Relaxed structures from a DFT study of SiH3I adsorbed on Si-terminated ZrSi2(021) (axes c < a < b)

They can include metastable forms and reference structures, such as a clean host or a free molecule. Learned potentials proposed many of the starting structures, and made any amorphous part.

A slab (H3ISi37Zr18), relaxed in rev-vdW-DF2 with the first 30 atoms held:
59
Lattice="9.9472 0 0 -3.7619 9.2084 0 0 0 27.5" pbc="T T F"
Si 2.498 0.55 6
Si 4.559 3.619 6
Si 6.621 6.689 6
Si 7.399 1.712 6.352
Si -0.487 4.781 6.352
Si 1.575 7.851 6.352
Zr 9.669 0.187 7.045
Zr 1.783 3.256 7.045
Zr 3.845 6.326 7.045
Zr 4.782 1.242 7.301
Zr 6.844 4.311 7.301
Zr -1.041 7.381 7.301
Si -0.833 2.787 7.993
Si 1.229 5.856 7.993
Si 3.291 8.926 7.993
Si 2.007 0.879 8.345
Si 4.068 3.949 8.345
Si 6.13 7.018 8.345
Si 5.917 2.707 9.291
Si -1.969 5.777 9.291
Si 0.093 8.846 9.291
Si 8.756 0.8 9.642
Si 0.871 3.869 9.642
Si 2.932 6.939 9.642
Zr 3.141 2.345 10.335
Zr 5.202 5.414 10.335
Zr -2.683 8.484 10.335
Zr 6.14 0.33 10.591
Zr 8.202 3.4 10.591
Zr 0.316 6.469 10.591
Si 0.511 1.883 11.276
Si 2.579 4.954 11.279
Si 4.636 8.017 11.28
Si 5.403 3.059 11.664
Si -2.489 6.12 11.664
Si -0.425 9.192 11.657
Si 7.232 1.825 12.597
Si -0.657 4.894 12.596
Si 1.401 7.968 12.589
Si 2.257 2.942 13.003
Si 4.329 6.004 13.014
Si -3.57 9.076 13.001
Zr 4.553 1.39 13.634
Zr -1.265 7.532 13.637
Zr 6.633 4.454 13.659
Zr -0.396 2.491 13.908
Zr 1.669 5.567 13.865
Zr 3.725 8.627 13.87
Si 1.853 0.979 14.477
Si 3.879 4.08 14.532
Si 5.941 7.157 14.542
Si 6.988 1.956 14.932
Si -0.859 5.061 14.938
Si 1.198 8.102 14.925
H -0.592 2.31 15.958
H 1.812 3.101 16.647
Si 0.585 2.32 16.939
H 0.79 0.95 17.475
I -0.65 3.646 18.67

A slab (H3ISi37Zr18), relaxed in rev-vdW-DF2 with the first 30 atoms held:
59
Lattice="9.9472 0 0 -3.7619 9.2084 0 0 0 27.5" pbc="T T F"
Si 2.498 0.55 6
Si 4.559 3.619 6
Si 6.621 6.689 6
Si 7.399 1.712 6.352
Si -0.487 4.781 6.352
Si 1.575 7.851 6.352
Zr 9.669 0.187 7.045
Zr 1.783 3.256 7.045
Zr 3.845 6.326 7.045
Zr 4.782 1.242 7.301
Zr 6.844 4.311 7.301
Zr -1.041 7.381 7.301
Si -0.833 2.787 7.993
Si 1.229 5.856 7.993
Si 3.291 8.926 7.993
Si 2.007 0.879 8.345
Si 4.068 3.949 8.345
Si 6.13 7.018 8.345
Si 5.917 2.707 9.291
Si -1.969 5.777 9.291
Si 0.093 8.846 9.291
Si 8.756 0.8 9.642
Si 0.871 3.869 9.642
Si 2.932 6.939 9.642
Zr 3.141 2.345 10.335
Zr 5.202 5.414 10.335
Zr -2.683 8.484 10.335
Zr 6.14 0.33 10.591
Zr 8.202 3.4 10.591
Zr 0.316 6.469 10.591
Si 0.512 1.884 11.274
Si 2.579 4.955 11.279
Si 4.636 8.017 11.279
Si 5.402 3.059 11.665
Si -2.488 6.119 11.665
Si -0.423 9.195 11.658
Si 7.23 1.827 12.596
Si -0.655 4.893 12.598
Si 1.402 7.968 12.589
Si 2.258 2.941 13
Si 4.327 6 13.014
Si -3.569 9.076 13.002
Zr 4.558 1.391 13.638
Zr -1.264 7.537 13.636
Zr 6.634 4.453 13.66
Zr -0.394 2.494 13.904
Zr 1.67 5.566 13.869
Zr 3.726 8.629 13.864
Si 1.857 0.985 14.478
Si 3.869 4.071 14.54
Si 5.938 7.144 14.531
Si 7.002 1.951 14.94
Si -0.867 5.069 14.933
Si 1.202 8.104 14.926
H -0.307 2.763 15.944
H 9.811 0.223 16.637
Si 0.128 1.656 16.917
H 1.465 1.986 17.469
I 8.36 2.303 18.633

A slab (H3ISi37Zr18), relaxed in rev-vdW-DF2 with the first 30 atoms held:
59
Lattice="9.9472 0 0 -3.7619 9.2084 0 0 0 27.5" pbc="T T F"
Si 2.498 0.55 6
Si 4.559 3.619 6
Si 6.621 6.689 6
Si 7.399 1.712 6.352
Si -0.487 4.781 6.352
Si 1.575 7.851 6.352
Zr 9.669 0.187 7.045
Zr 1.783 3.256 7.045
Zr 3.845 6.326 7.045
Zr 4.782 1.242 7.301
Zr 6.844 4.311 7.301
Zr -1.041 7.381 7.301
Si -0.833 2.787 7.993
Si 1.229 5.856 7.993
Si 3.291 8.926 7.993
Si 2.007 0.879 8.345
Si 4.068 3.949 8.345
Si 6.13 7.018 8.345
Si 5.917 2.707 9.291
Si -1.969 5.777 9.291
Si 0.093 8.846 9.291
Si 8.756 0.8 9.642
Si 0.871 3.869 9.642
Si 2.932 6.939 9.642
Zr 3.141 2.345 10.335
Zr 5.202 5.414 10.335
Zr -2.683 8.484 10.335
Zr 6.14 0.33 10.591
Zr 8.202 3.4 10.591
Zr 0.316 6.469 10.591
Si 0.513 1.88 11.273
Si 2.582 4.955 11.275
Si 4.636 8.017 11.279
Si 5.393 3.072 11.681
Si -2.502 6.125 11.678
Si -0.428 9.197 11.663
Si 7.214 1.843 12.6
Si -0.674 4.899 12.596
Si 1.401 7.97 12.59
Si 2.235 2.931 12.96
Si 4.329 6.003 13.037
Si -3.566 9.081 12.983
Zr 4.553 1.396 13.647
Zr -1.262 7.532 13.642
Zr 6.623 4.47 13.727
Zr -0.398 2.49 13.868
Zr 1.67 5.561 13.855
Zr 3.727 8.633 13.856
Si 1.821 1.009 14.51
Si 3.805 4.005 14.51
Si 5.961 7.207 14.53
Si 7.027 1.939 14.944
Si -0.824 5.043 14.932
Si 1.211 8.096 14.928
H 6.504 4.407 15.815
H 4.575 5.711 16.884
Si 5.954 5.179 17.008
H 6.979 6.152 17.465
I 5.885 3.245 18.556

A slab (H3ISi37Zr18), relaxed in rev-vdW-DF2 with the first 30 atoms held:
59
Lattice="9.9472 0 0 -3.7619 9.2084 0 0 0 27.5" pbc="T T F"
Si 2.498 0.55 6
Si 4.559 3.619 6
Si 6.621 6.689 6
Si 7.399 1.712 6.352
Si -0.487 4.781 6.352
Si 1.575 7.851 6.352
Zr 9.669 0.187 7.045
Zr 1.783 3.256 7.045
Zr 3.845 6.326 7.045
Zr 4.782 1.242 7.301
Zr 6.844 4.311 7.301
Zr -1.041 7.381 7.301
Si -0.833 2.787 7.993
Si 1.229 5.856 7.993
Si 3.291 8.926 7.993
Si 2.007 0.879 8.345
Si 4.068 3.949 8.345
Si 6.13 7.018 8.345
Si 5.917 2.707 9.291
Si -1.969 5.777 9.291
Si 0.093 8.846 9.291
Si 8.756 0.8 9.642
Si 0.871 3.869 9.642
Si 2.932 6.939 9.642
Zr 3.141 2.345 10.335
Zr 5.202 5.414 10.335
Zr -2.683 8.484 10.335
Zr 6.14 0.33 10.591
Zr 8.202 3.4 10.591
Zr 0.316 6.469 10.591
Si 0.516 1.886 11.275
Si 2.573 4.948 11.274
Si 4.634 8.023 11.3
Si 5.4 3.046 11.66
Si -2.489 6.129 11.658
Si -0.416 9.196 11.66
Si 7.234 1.811 12.598
Si -0.662 4.901 12.588
Si 1.419 7.966 12.596
Si 2.266 2.929 13.016
Si 4.299 5.998 12.993
Si -3.565 9.097 13.001
Zr 6.62 4.465 13.621
Zr -1.264 7.533 13.629
Zr 4.572 1.382 13.654
Zr -0.391 2.501 13.859
Zr 1.664 5.557 13.858
Zr 3.74 8.625 13.96
Si 5.997 7.098 14.41
Si 1.808 1.004 14.545
Si 3.88 4.08 14.53
Si 7.011 2.014 14.926
Si -0.86 5.034 14.927
Si 1.174 8.091 14.928
I 4.175 8.699 17.175
H 5.038 5.544 17.34
H 2.604 5.867 17.592
Si 3.958 6.338 17.982
H 4.116 6.405 19.461

A slab (H3ISi37Zr18), relaxed in rev-vdW-DF2 with the first 30 atoms held:
59
Lattice="9.9472 0 0 -3.7619 9.2084 0 0 0 27.5" pbc="T T F"
Si 2.498 0.55 6
Si 4.559 3.619 6
Si 6.621 6.689 6
Si 7.399 1.712 6.352
Si -0.487 4.781 6.352
Si 1.575 7.851 6.352
Zr 9.669 0.187 7.045
Zr 1.783 3.256 7.045
Zr 3.845 6.326 7.045
Zr 4.782 1.242 7.301
Zr 6.844 4.311 7.301
Zr -1.041 7.381 7.301
Si -0.833 2.787 7.993
Si 1.229 5.856 7.993
Si 3.291 8.926 7.993
Si 2.007 0.879 8.345
Si 4.068 3.949 8.345
Si 6.13 7.018 8.345
Si 5.917 2.707 9.291
Si -1.969 5.777 9.291
Si 0.093 8.846 9.291
Si 8.756 0.8 9.642
Si 0.871 3.869 9.642
Si 2.932 6.939 9.642
Zr 3.141 2.345 10.335
Zr 5.202 5.414 10.335
Zr -2.683 8.484 10.335
Zr 6.14 0.33 10.591
Zr 8.202 3.4 10.591
Zr 0.316 6.469 10.591
Si 0.509 1.885 11.301
Si 2.579 4.955 11.277
Si 4.635 8.016 11.277
Si 5.409 3.057 11.658
Si -2.484 6.114 11.658
Si -0.423 9.194 11.654
Si 7.246 1.827 12.595
Si -0.65 4.88 12.595
Si 1.402 7.967 12.586
Si 2.26 2.954 13.002
Si 4.333 5.998 13.021
Si -3.58 9.069 13.001
Zr 4.561 1.392 13.62
Zr 6.636 4.451 13.649
Zr -1.263 7.529 13.619
Zr 1.673 5.568 13.862
Zr 3.725 8.623 13.862
Zr -0.384 2.486 13.979
Si 1.892 0.955 14.418
Si 3.874 4.07 14.547
Si 5.945 7.152 14.546
Si 6.984 1.949 14.922
Si -0.864 5.077 14.921
Si 1.201 8.102 14.923
I 0.195 2.105 17.048
H 7.039 2.761 17.935
H -1.504 4.777 17.959
Si 8.352 3.338 18.33
H 8.636 3.125 19.775
